Relaxed structures from a DFT study of Mn substituting for Si at the Σ11 (113)[1-10] symmetric tilt grain boundary in fluorite CoSi2

They can include metastable forms and reference structures, such as a clean host or a free molecule. Learned potentials proposed many of the starting structures, and made any amorphous part.

A slab (Co60MnSi119, net moment 3.4 μB), relaxed in r2SCAN with the first 26 atoms held:
180
Lattice="9.3966 6.233 0 -5.638 6.233 0 0 0 36.9" pbc="T T F"
Si 1.898 6.158 16.86
Si 3.777 12.391 16.86
Si -1.894 6.297 16.988
Si 5.623 6.297 16.988
Co -0.006 2.196 17.152
Co 1.874 8.429 17.152
Si -3.769 4.502 17.34
Si 3.748 4.502 17.34
Si -0.004 4.662 17.339
Si 1.875 10.895 17.339
Co -3.834 6.801 18.39
Co 3.683 6.801 18.39
Co 0.057 6.857 18.439
Co 7.574 6.857 18.439
Si -1.757 2.994 18.504
Si 1.75 2.966 18.503
Si 0.123 9.226 18.504
Si 3.63 9.199 18.503
Si -3.775 4.689 19.567
Si 3.742 4.689 19.567
Si 0.009 4.753 19.599
Si 1.889 10.986 19.599
Si -1.894 6.41 19.857
Si 5.624 6.41 19.857
Si 0.006 0.122 19.954
Si 1.886 6.355 19.954
Si 0.074 3.265 6.453
Co 0.001 5.479 6.867
Si -1.831 2.033 7.178
Si -0.012 7.688 7.159
Si 1.782 1.767 7.259
Mn 5.571 3.829 7.358
Si 3.763 7.837 7.356
Si 5.581 6.158 7.736
Si 1.857 6.132 7.969
Si -5.328 6.243 8.045
Si -1.799 6.161 8.006
Co -1.909 8.433 8.3
Co 1.875 8.429 8.278
Co 5.69 8.38 8.344
Co -0.057 2.166 8.623
Si 3.643 4.476 8.714
Si 1.932 10.598 8.722
Si -3.753 4.393 8.763
Si -0.006 4.431 8.833
Co 7.551 6.659 8.982
Si -0.011 8.929 9.625
Si 3.758 8.98 9.588
Si -1.917 2.849 9.664
Si 1.896 2.76 9.656
Co 5.66 5.029 9.829
Co 3.731 11.28 9.918
Co 1.877 5.038 9.989
Co -1.936 5.067 9.973
Si 1.867 7.3 10.338
Si -1.896 7.324 10.363
Si 5.559 7.272 10.375
Si 0.086 1.036 10.529
Si 3.778 5.576 11.148
Si 7.485 5.514 11.179
Si -3.776 5.586 11.205
Si -0.018 5.603 11.159
Co 7.486 7.776 11.532
Co 3.736 7.85 11.577
Co -0.004 7.852 11.586
Co 1.925 1.615 11.658
Si 5.623 3.902 11.931
Si -1.897 3.869 11.988
Si 1.885 3.891 11.991
Si 3.76 10.114 11.963
Si -0.012 2.167 12.809
Si -1.855 8.403 12.843
Si 1.868 8.39 12.805
Si 5.627 8.38 12.804
Co -0.017 4.458 13.13
Co 1.872 10.688 13.132
Co -3.767 4.433 13.172
Co 3.772 4.468 13.161
Si -3.755 6.709 13.638
Si 0 6.72 13.602
Si 3.745 6.73 13.594
Si 7.512 6.712 13.608
Si 1.872 5.029 14.338
Si 5.645 5.028 14.35
Si 3.743 11.254 14.348
Si -1.883 5.033 14.359
Co -0.017 1.044 14.867
Co -1.873 7.267 14.892
Co 1.873 7.275 14.875
Co 5.639 7.264 14.866
Si 3.766 3.322 15.132
Si -0.012 3.354 15.075
Si 5.637 9.544 15.139
Si 1.869 9.581 15.07
Si 3.824 7.826 16.049
Si 1.944 1.597 16.056
Si 7.431 7.847 16.079
Si -0.079 7.85 16.081
Co -1.859 3.926 16.4
Co 1.848 3.88 16.378
Co 5.66 3.933 16.399
Co 3.726 10.111 16.385
Co 1.869 4.015 20.517
Co -1.876 4.078 20.498
Co 5.641 4.078 20.498
Co 3.748 10.249 20.517
Si 1.878 1.738 20.76
Si -0.006 7.999 20.758
Si 3.758 7.971 20.759
Si 7.511 7.999 20.758
Si -0.013 3.453 21.745
Si 3.764 3.459 21.744
Si 1.867 9.686 21.745
Si 5.643 9.692 21.744
Co -0.004 1.179 21.95
Co -1.882 7.414 21.93
Co 1.876 7.413 21.95
Co 5.636 7.414 21.93
Si -1.887 5.17 22.52
Si 1.877 5.163 22.509
Si 5.63 5.17 22.52
Si 3.756 11.396 22.509
Si -3.758 6.848 23.204
Si 3.76 6.848 23.203
Si -0.007 6.861 23.22
Si 7.511 6.861 23.221
Co -3.765 4.593 23.724
Co -0.001 4.6 23.703
Co 3.753 4.593 23.724
Co 1.878 10.834 23.703
Si -0.01 2.301 24.013
Si -1.891 8.521 24.03
Si 1.87 8.534 24.013
Si 5.626 8.521 24.029
Si -1.874 4.027 24.89
Si 1.869 4.009 24.886
Si 5.643 4.027 24.89
Si 3.748 10.242 24.886
Co 1.844 1.705 25.225
Co 3.723 7.937 25.225
Co 0.012 7.975 25.238
Co 7.529 7.976 25.238
Si -3.77 5.705 25.711
Si 0.033 5.728 25.674
Si 3.747 5.705 25.711
Si 7.55 5.728 25.674
Si -1.886 7.407 26.418
Si 5.631 7.407 26.418
Si -0.024 1.166 26.504
Si 1.855 7.399 26.504
Co 1.842 5.125 26.945
Co -1.815 5.176 26.904
Co 5.702 5.176 26.904
Co 3.721 11.358 26.945
Si 1.808 2.824 27.177
Si -1.876 2.874 27.232
Si 0.004 9.107 27.232
Si 3.687 9.056 27.176
Si -3.681 4.613 28.015
Si 3.836 4.613 28.015
Si -0.067 4.549 28.167
Si 1.812 10.782 28.167
Co -1.944 8.598 28.337
Co 5.573 8.598 28.337
Co -0.043 2.296 28.575
Co 1.836 8.529 28.574
Si 0.012 0.059 28.933
Si -1.862 6.331 28.939
Si 1.891 6.292 28.933
Si 5.655 6.331 28.939
Co 1.913 3.968 29.231
Co 3.792 10.201 29.231
Si -0.124 8.044 29.567
Si 7.393 8.044 29.567
Si 1.912 1.695 29.654
Si 3.791 7.929 29.654
Co -3.76 5.688 29.97
Co 3.757 5.688 29.969
Si 3.923 3.503 30.416
Si 5.802 9.736 30.416
